Relaxed structures from a DFT study of these cases:
- pseudomorphic Au on Nb(110)
- Au (Fm-3m)

They can include metastable forms and reference structures, such as a clean host or a free molecule. Learned potentials proposed many of the starting structures, and made any amorphous part.

Whole layers (AuNb8), relaxed in r2SCAN+rVV10 with the first 2 atoms held:
9
Lattice="2.8524 0 0 1.9016 2.6893 0 0 0 38.3" pbc="T T F"
Nb 0 0 2
Nb 0.951 1.345 4.329
Nb 1.9 2.688 6.649
Nb 0.948 1.341 8.98
Nb 1.897 2.682 11.297
Nb 0.946 1.335 13.637
Nb 1.899 2.676 15.954
Nb 3.794 1.334 18.248
Au 2.135 2.507 20.496

Whole layers (AuNb8), relaxed in PBEsol with the first 2 atoms held:
9
Lattice="2.8331 0 0 1.8887 2.6711 0 0 0 38.0407" pbc="T T F"
Nb 0 0 1.986
Nb 0.944 1.336 4.3
Nb 0.001 0.001 6.61
Nb 0.947 1.338 8.922
Nb 0.004 0.004 11.226
Nb 0.951 1.339 13.548
Nb 0.01 0.003 15.853
Nb 3.779 1.345 18.134
Au 2.155 2.493 20.376

Whole layers (AuNb8), relaxed in rev-vdW-DF2 with the first 2 atoms held:
9
Lattice="2.8514 0 0 1.9009 2.6883 0 0 0 38.2862" pbc="T T F"
Nb 0 0 1.999
Nb 0.951 1.344 4.327
Nb 0 0 6.653
Nb 0.951 1.344 8.98
Nb 0.001 0 11.299
Nb 0.952 1.344 13.634
Nb 1.905 2.685 15.954
Nb 3.796 1.347 18.248
Au 2.171 2.495 20.518

Whole layers (AuNb8), relaxed in RPBE with the first 2 atoms held:
9
Lattice="2.8831 0 0 1.9221 2.7182 0 0 0 38.7117" pbc="T T F"
Nb 0 0 2.022
Nb 0.961 1.359 4.376
Nb 0 0.001 6.722
Nb 3.844 1.36 9.076
Nb 0.001 0.002 11.419
Nb 0.963 1.36 13.782
Nb 1.924 2.717 16.127
Nb 3.841 1.364 18.437
Au 2.191 2.53 20.737

Whole layers (Au2Nb8), relaxed in r2SCAN+rVV10 with the first 2 atoms held:
10
Lattice="2.8524 0 0 1.9016 2.6893 0 0 0 38.3" pbc="T T F"
Nb 0 0 2
Nb 0.951 1.345 4.329
Nb 0.002 0.003 6.649
Nb 0.957 1.354 8.979
Nb 0.012 0.016 11.299
Nb 0.968 1.366 13.632
Nb 0.023 0.023 15.942
Nb 0.973 1.371 18.274
Au 2.153 2.554 20.524
Au 3.657 1.49 22.847

Whole layers (Au2Nb8), relaxed in r2SCAN+rVV10 with the first 2 atoms held:
10
Lattice="2.8524 0 0 1.9016 2.6893 0 0 0 38.3" pbc="T T F"
Nb 0 0 2
Nb 0.951 1.345 4.329
Nb 4.749 2.687 6.649
Nb 3.79 1.337 8.979
Nb 4.731 2.675 11.299
Nb 3.775 1.322 13.633
Nb 4.726 2.661 15.941
Nb 3.767 1.318 18.276
Au 2.175 2.443 20.525
Au 1.673 0.781 22.846

Whole layers (Au2Nb8), relaxed in PBEsol with the first 2 atoms held:
10
Lattice="2.8331 0 0 1.8887 2.6711 0 0 0 38.0407" pbc="T T F"
Nb 0 0 1.987
Nb 0.944 1.336 4.3
Nb 0.005 0.006 6.611
Nb 0.957 1.352 8.922
Nb 0.021 0.028 11.228
Nb 0.975 1.372 13.545
Nb 0.037 0.041 15.842
Nb 3.807 1.387 18.163
Au 2.258 2.485 20.409
Au 1.757 0.838 22.715

Whole layers (Au2Nb8), relaxed in rev-vdW-DF2 with the first 2 atoms held:
10
Lattice="2.8514 0 0 1.9009 2.6883 0 0 0 38.2862" pbc="T T F"
Nb 0 0 1.999
Nb 0.951 1.344 4.327
Nb 0.001 0.001 6.653
Nb 0.953 1.346 8.979
Nb 0.004 0.003 11.299
Nb 0.957 1.347 13.63
Nb 0.01 0.003 15.942
Nb 3.802 1.356 18.277
Au 2.244 2.459 20.543
Au 1.752 0.792 22.905

Whole layers (Au2Nb8), relaxed in RPBE with the first 2 atoms held:
10
Lattice="2.8831 0 0 1.9221 2.7182 0 0 0 38.7117" pbc="T T F"
Nb 0 0 2.021
Nb 0.961 1.359 4.376
Nb 0.003 0.001 6.722
Nb 0.969 1.363 9.075
Nb 0.013 0.008 11.42
Nb 0.981 1.368 13.779
Nb 0.026 0.009 16.114
Nb 0.98 1.375 18.464
Au 2.279 2.496 20.758
Au 1.798 0.798 23.178

Whole layers (Au3Nb8), relaxed in r2SCAN+rVV10 with the first 2 atoms held:
11
Lattice="2.8524 0 0 1.9016 2.6893 0 0 0 38.3" pbc="T T F"
Nb 0 0 2
Nb 0.951 1.345 4.329
Nb 1.902 2.688 6.649
Nb 0.953 1.342 8.979
Nb 1.906 2.684 11.297
Nb 0.959 1.334 13.631
Nb 1.916 2.675 15.943
Nb 0.965 1.33 18.261
Au 2.151 2.508 20.516
Au 1.636 0.855 22.839
Au 2.231 2.45 25.145

Whole layers (Au3Nb8), relaxed in r2SCAN+rVV10 with the first 2 atoms held:
11
Lattice="2.8524 0 0 1.9016 2.6893 0 0 0 38.3" pbc="T T F"
Nb 0 0 2
Nb 0.951 1.345 4.329
Nb 0.001 0 6.649
Nb 0.954 1.344 8.98
Nb 1.909 2.688 11.298
Nb 0.963 1.341 13.632
Nb 1.92 2.682 15.944
Nb 0.968 1.338 18.262
Au 2.151 2.517 20.518
Au 1.671 0.839 22.835
Au 3.051 1.881 25.133

Whole layers (Au3Nb8), relaxed in PBEsol with the first 2 atoms held:
11
Lattice="2.8331 0 0 1.8887 2.6711 0 0 0 38.0407" pbc="T T F"
Nb 0 0 1.987
Nb 0.944 1.336 4.3
Nb 2.832 0.001 6.61
Nb 3.777 1.337 8.922
Nb 2.833 0.002 11.226
Nb 0.947 1.336 13.544
Nb 1.894 2.67 15.844
Nb 3.778 1.337 18.152
Au 2.167 2.477 20.405
Au 1.678 0.821 22.714
Au 3.036 1.866 24.994

Whole layers (Au3Nb8), relaxed in rev-vdW-DF2 with the first 2 atoms held:
11
Lattice="2.8514 0 0 1.9009 2.6883 0 0 0 38.2862" pbc="T T F"
Nb 0 0 1.999
Nb 0.951 1.344 4.327
Nb 2.848 0.002 6.652
Nb 3.796 1.347 8.979
Nb 2.843 0.003 11.296
Nb 3.794 1.346 13.628
Nb 4.747 2.688 15.942
Nb 3.791 1.347 18.265
Au 2.181 2.485 20.538
Au 1.699 0.81 22.895
Au 3.079 1.85 25.237

Whole layers (Au3Nb8), relaxed in RPBE with the first 2 atoms held:
11
Lattice="2.8831 0 0 1.9221 2.7182 0 0 0 38.7117" pbc="T T F"
Nb 0 0 2.021
Nb 0.961 1.359 4.376
Nb 2.883 0.001 6.721
Nb 3.845 1.361 9.073
Nb 2.885 0.004 11.416
Nb 0.965 1.362 13.774
Nb 0.006 0.001 16.113
Nb 3.846 1.363 18.451
Au 2.195 2.528 20.752
Au 1.728 0.816 23.165
Au 3.142 1.853 25.568

Whole layers (AuNb8, net moment 0.3 μB), relaxed in r2SCAN+rVV10 with the first 2 atoms held:
9
Lattice="2.8524 0 0 1.9016 2.6893 0 0 0 38.3" pbc="T T F"
Nb 0 0 2
Nb 0.951 1.345 4.329
Nb 0 0.001 6.652
Nb 0.951 1.345 8.976
Nb 2.852 0.002 11.3
Nb 3.799 1.349 13.624
Nb 2.844 0.007 15.906
Au 3.648 1.456 18.236
Nb 2.153 2.511 20.539

Whole layers (AuNb8, net moment 0.3 μB), relaxed in r2SCAN+rVV10 with the first 2 atoms held:
9
Lattice="2.8524 0 0 1.9016 2.6893 0 0 0 38.3" pbc="T T F"
Nb 0 0 2
Nb 0.951 1.345 4.329
Nb 2.851 0.001 6.652
Nb 3.8 1.348 8.976
Nb 2.849 0.005 11.302
Nb 3.802 1.348 13.625
Nb 0.003 0.001 15.908
Au 1.103 1.239 18.238
Nb 2.599 0.183 20.541

Whole layers (AuNb8), relaxed in PBEsol with the first 2 atoms held:
9
Lattice="2.8331 0 0 1.8887 2.6711 0 0 0 38.0407" pbc="T T F"
Nb 0 0 1.986
Nb 0.944 1.336 4.3
Nb 2.833 0 6.613
Nb 0.945 1.336 8.918
Nb 0 0 11.227
Nb 3.776 1.336 13.537
Nb 2.827 0.004 15.814
Au 3.566 1.485 18.135
Nb 2.104 2.517 20.426

Whole layers (AuNb8), relaxed in rev-vdW-DF2 with the first 2 atoms held:
9
Lattice="2.8514 0 0 1.9009 2.6883 0 0 0 38.2862" pbc="T T F"
Nb 0 0 1.999
Nb 0.951 1.344 4.327
Nb 2.851 0 6.656
Nb 0.951 1.344 8.975
Nb 1.901 2.688 11.299
Nb 3.801 1.345 13.624
Nb 2.846 0.002 15.912
Au 3.591 1.492 18.255
Nb 2.12 2.53 20.575

Whole layers (AuNb8, net moment 0.2 μB), relaxed in RPBE with the first 2 atoms held:
9
Lattice="2.8831 0 0 1.9221 2.7182 0 0 0 38.7117" pbc="T T F"
Nb 0 0 2.022
Nb 0.961 1.359 4.376
Nb 1.922 2.718 6.724
Nb 0.962 1.358 9.071
Nb 1.922 2.718 11.42
Nb 3.842 1.36 13.77
Nb 2.878 0.003 16.072
Au 3.668 1.483 18.455
Nb 2.176 2.536 20.801
